Relaxed surfaces of TlAsO4 (Cmcm)

Miller indices refer to the conventional cell with roughly a = 5.7 Å, b = 8.4 Å, c = 7.0 Å. A slab's termination, or an adsorbate's site, needn't be the most stable one. Unless it was free, the lattice is the bulk crystal's, which may come from another functional.

A (011) slab (8 As, 32 O and 8 Tl atoms), relaxed in r2SCAN+rVV10 with the first 16 atoms held:
48
Lattice="5.6978 0 0 0 10.7598 0 0 0 24.9869" pbc="T T F"
As 2.849 8.758 10.53
Tl 0 0 11.155
Tl 2.849 5.38 11.155
As 2.849 2.002 11.78
O 2.849 9.166 12.158
O 2.849 3.585 12.341
O 1.44 1.285 12.432
O 4.258 1.285 12.432
O 0 4.229 12.646
O 1.409 6.528 12.555
O 4.289 6.528 12.555
O 0 9.407 12.829
As 0 5.811 13.207
Tl 0 2.433 13.832
Tl 2.849 7.813 13.832
As 0 9.815 14.457
O 0 5.138 7.149
O 1.383 1.849 7.243
O 4.315 1.849 7.243
O 0 10.236 7.33
As 0 1.136 7.888
Tl 2.849 2.932 8.428
Tl 0 8.512 8.466
As 0 5.132 8.767
O 1.414 4.42 9.501
O 4.284 4.42 9.501
O 0 6.737 9.473
O 0 1.383 9.561
O 1.471 9.514 9.871
O 4.227 9.514 9.871
O 2.849 7.182 9.955
O 2.849 1.621 10.166
O 0 6.192 14.821
O 0 0.632 15.032
O 1.378 9.059 15.116
O 4.32 9.059 15.116
O 2.849 6.43 15.426
O 2.849 1.076 15.514
O 1.435 3.393 15.486
O 4.263 3.393 15.486
As 2.849 2.681 16.22
Tl 2.849 10.061 16.521
Tl 0 4.882 16.559
As 2.849 6.677 17.098
O 1.466 5.964 17.744
O 4.232 5.964 17.744
O 2.849 8.337 17.656
O 2.849 2.675 17.838

A (021) slab (12 As, 48 O and 12 Tl atoms), relaxed in r2SCAN+rVV10 with the first 30 atoms held:
72
Lattice="8.7368 0 0 3.7159 10.7728 0 0 0 24.865" pbc="T T F"
O 8.548 3.079 10.411
O 10.406 8.465 10.411
Tl 4.855 4.353 10.688
Tl 6.713 9.739 10.688
O 8.04 0.24 10.966
O 9.898 5.627 10.966
O 5.842 2.489 11.641
O 6.78 5.211 11.641
O 7.7 7.876 11.641
O 8.638 10.598 11.641
Tl 7.851 3.319 12.433
O 3.613 4.781 12.393
As 2.026 5.329 12.375
Tl 9.709 8.705 12.433
O 5.471 10.167 12.393
As 3.884 10.715 12.375
As 4.94 1.31 12.49
O 3.353 1.857 12.472
As 6.798 6.696 12.49
O 5.211 7.243 12.472
O 8.922 1.427 13.224
O 9.861 4.149 13.224
O 10.78 6.813 13.224
O 11.719 9.535 13.224
O 5.804 1.011 13.899
O 7.662 6.398 13.899
Tl 2.111 2.285 14.177
Tl 3.969 7.672 14.177
O 7.155 3.559 14.455
O 9.013 8.946 14.455
O 3.664 1.652 7.287
O 3.924 8.253 7.817
O 8.68 4.218 7.959
O 9.585 7.208 8.067
O 10.291 9.905 8.125
Tl 5.587 1.14 8.182
O 7.678 1.638 8.191
As 2.887 1.839 8.811
O 6.256 6.66 8.837
As 7.758 3.222 8.947
Tl 10.339 5.36 8.89
O 6.071 3.533 8.987
As 4.789 7.347 8.982
As 9.481 8.605 8.988
O 7.937 9.274 8.986
Tl 3.586 10.163 8.998
O 1.687 0.7 9.144
O 2.692 3.46 9.249
O 3.73 6.045 9.538
O 4.149 1.334 9.83
O 4.833 8.663 10.16
O 3.99 3.362 14.705
O 4.674 10.691 15.035
O 5.094 5.979 15.327
O 6.131 8.564 15.616
O 3.421 0.551 15.721
Tl 5.237 1.862 15.867
O 9.624 2.751 15.879
As 8.079 3.42 15.877
As 4.035 4.678 15.883
O 11.49 8.491 15.878
As 9.803 8.803 15.918
O 2.568 5.364 16.028
Tl 7.222 6.664 15.975
As 5.937 10.185 16.054
Tl 8.257 0.111 16.683
O 7.269 2.12 16.74
O 9.883 10.386 16.674
O 7.975 4.817 16.798
O 8.881 7.807 16.906
O 4.899 3.771 17.048
O 5.16 10.373 17.578
